Relaxed point defects in K2PdSe2 (Immm)

Each is one defect in a periodic cell, named by the atoms that it adds and removes. Nearby atoms may have rearranged, and its site needn't be the most stable one. Unless it was free, the lattice is the bulk crystal's, which may come from another functional.

K in place of one Pd atom (K21Pd9Se20, charge -1), loosely relaxed in r2SCAN:
50
Lattice="4.8397 3.7153 9.424 -9.6793 0 7.5392 -4.8397 -11.1459 1.8848" pbc="T T T"
Se -4.833 -5.326 3.791
K -1.917 -3.816 3.842
Se -4.831 -2.045 3.833
Pd -0.025 0.025 3.925
Se -4.818 -9.251 4.142
K -6.809 0.013 5.478
K -2.875 -7.327 5.741
Pd -4.89 -3.694 5.687
K -2.966 0.023 5.695
K -6.776 -7.348 5.76
Se -0.068 -1.614 5.772
Pd -9.715 -7.49 7.492
K -7.863 -3.695 7.527
K -1.982 -3.592 7.504
Se -4.894 -5.345 7.553
Se -4.964 -2.043 7.57
Pd 0.008 0.036 7.628
Se -4.874 -9.472 7.661
Se -0.02 -5.567 9.025
K -2.894 -7.424 9.288
Se -9.698 -5.828 9.34
Se -9.772 -9.151 9.361
K -12.662 -7.455 9.424
Pd -4.838 -3.719 9.423
K -2.909 0.007 9.388
K 2.984 0.02 9.423
K -6.77 -7.442 9.461
Se 0.02 -1.606 9.507
Se 0.095 1.717 9.486
K -6.789 -0.01 9.552
Se -9.654 -1.868 9.82
Pd -9.687 -7.471 11.219
Se -4.806 2.036 11.186
K -0.019 -7.433 11.307
Se -4.712 -5.393 11.278
K -7.695 -3.842 11.343
K -1.814 -3.737 11.321
Se -4.784 -2.092 11.293
Pd 0.038 0.056 11.355
Se -9.61 -5.821 13.075
K -6.803 -0.107 13.104
K -2.902 -0.088 13.087
K -6.712 -7.459 13.154
Pd -4.788 -3.742 13.162
K -2.872 -7.448 13.374
Se -4.857 1.815 14.705
Pd -9.653 -7.462 14.922
Se -4.848 -5.391 15.015
K -7.76 -3.617 15.004
Se -4.844 -2.108 15.056

Pd in place of one K atom (K19Pd11Se20, charge +1), relaxed in r2SCAN:
50
Lattice="4.8397 3.7153 9.424 -9.6793 0 7.5392 -4.8397 -11.1459 1.8848" pbc="T T T"
Pd -2.858 -7.45 2.675
Se -4.567 -9.298 3.544
Se -4.553 -5.556 3.541
Se -4.745 -2.209 3.73
Pd 0.145 0.194 3.689
K -1.822 -3.591 3.827
K -6.655 -7.41 5.536
Se 0.031 -1.456 5.536
K -6.761 -0.098 5.538
Pd -4.697 -3.881 5.585
K -2.933 -0.022 5.597
K -2.812 -7.416 5.825
Se -4.847 -2.184 7.42
Se -4.842 -9.365 7.497
K -1.857 -3.753 7.465
K -7.804 -3.677 7.535
Pd -0.045 0.111 7.462
Pd -9.975 -7.46 7.625
Se -4.855 -5.403 7.554
Se 0.008 -5.835 9.328
Se -0.029 -1.59 9.252
K -6.915 -7.427 9.419
Pd -4.826 -3.726 9.411
Se -9.62 -1.542 9.411
K -2.954 -0.087 9.398
K 2.863 0.083 9.362
Se -0.092 1.662 9.424
Se -10.592 -8.948 9.502
K -2.957 -7.425 9.469
Se -10.595 -5.969 9.496
K -6.69 -0.16 9.521
K -1.753 -3.713 11.145
Pd 0.066 -0.07 11.21
Pd -9.832 -7.452 11.333
Se -4.831 -5.332 11.315
Se -4.75 -2.113 11.339
Se -4.672 2.018 11.262
K -7.722 -3.64 11.419
K -6.648 -7.429 13.235
K -2.855 -7.359 13.166
Se -9.513 -5.802 13.176
Pd -4.779 -3.728 13.248
K -2.831 -0.082 13.184
K -6.665 0.031 13.202
Pd -9.616 -7.478 15.032
Se -4.857 2.067 15.062
Se -4.761 -5.354 15.152
Se -4.771 -2.106 15.175
K -7.769 -3.718 15.256
Pd -9.585 -7.381 18.777

One K vacancy (K37Pd19Se38, charge -1), relaxed in r2SCAN:
94
Lattice="4.8397 -3.7153 -13.1937 -9.6793 0 -11.3089 0 14.8612 3.7696" pbc="T T T"
Se -4.881 -2.14 -22.61
Se -4.878 2.133 -22.611
K -2.916 -0.001 -21.04
Pd -4.852 3.75 -20.726
Se -4.834 -2.08 -18.867
Se -4.827 2.078 -18.868
K -1.902 3.703 -18.865
Se -4.827 5.373 -18.821
Se -4.846 9.469 -18.833
Se -0.002 -1.648 -16.965
K -6.727 0.014 -16.959
K -2.936 0 -17.039
Se 0.003 1.63 -16.965
Pd -4.827 3.709 -16.962
K -2.945 7.439 -16.953
Pd -4.862 11.105 -16.955
Pd 0.026 -0.007 -15.079
Se -4.817 2.064 -15.085
K -1.897 3.7 -15.075
Se -4.823 5.347 -15.08
Pd 0.003 7.438 -15.086
K -1.907 11.161 -15.101
Se -4.841 9.484 -15.038
K -7.754 3.71 -14.769
Se 0.043 -1.636 -13.189
K -2.908 0.018 -13.212
K 3.116 -0.001 -13.19
K -6.747 0.089 -13.152
Se 0.065 1.63 -13.2
Pd -4.776 3.706 -13.187
Se 0.011 5.796 -13.204
K -2.943 7.416 -13.187
Se -0.005 9.068 -13.194
Pd -4.836 11.156 -13.193
K -6.757 7.327 -13.135
Pd 0.036 0.005 -11.309
Se -4.734 2.085 -11.307
K -1.845 3.707 -11.313
K 1.904 3.729 -11.297
Se -4.738 5.332 -11.307
Pd -0.001 7.423 -11.309
Se -4.843 9.515 -11.306
K 1.89 11.132 -11.305
K -7.77 11.152 -11.312
K -1.902 11.154 -11.309
Se -4.832 12.801 -11.306
K -6.754 0.091 -9.48
K -6.753 7.336 -9.471
Se 0.009 -1.63 -9.423
K -2.924 0.017 -9.428
K 2.963 0.003 -9.432
Se 0.029 1.645 -9.417
Pd -4.777 3.711 -9.429
Se 0.011 5.787 -9.415
K -2.944 7.412 -9.413
K 2.943 7.422 -9.403
Se -0.012 9.056 -9.422
Pd 4.808 11.096 -9.421
Pd -4.833 11.155 -9.425
Pd 0.016 0.005 -7.533
Se -4.824 2.065 -7.535
K -1.893 3.704 -7.542
K 1.916 3.713 -7.462
Se -4.824 5.353 -7.532
Pd -0.001 7.424 -7.528
Se -4.84 9.508 -7.547
K -7.777 11.144 -7.534
K 1.894 11.13 -7.54
K -1.896 11.163 -7.545
Se -4.834 12.798 -7.542
K -2.931 -0.002 -5.653
Pd -4.837 3.709 -5.661
Se -0.006 9.089 -5.677
Pd -4.838 11.151 -5.662
Se 0.012 1.634 -5.632
Se 0 5.791 -5.631
K -2.937 7.426 -5.648
K 2.935 7.42 -5.612
Pd -0.015 -0.036 -3.771
K -1.893 3.708 -3.753
Pd -0.024 7.464 -3.77
Se -4.842 9.514 -3.777
K 1.911 11.132 -3.773
K -1.894 11.15 -3.783
Se -4.842 12.794 -3.782
Se -0.042 1.576 -1.885
Se -0.046 5.85 -1.885
K -2.947 7.441 -1.887
Se -0.003 9.099 -1.892
Se 0.013 13.202 -1.909
Pd -0.034 7.475 0.007
K -1.891 11.149 -0.008
Se 0.004 9.105 1.897
Se -0.003 13.186 1.876
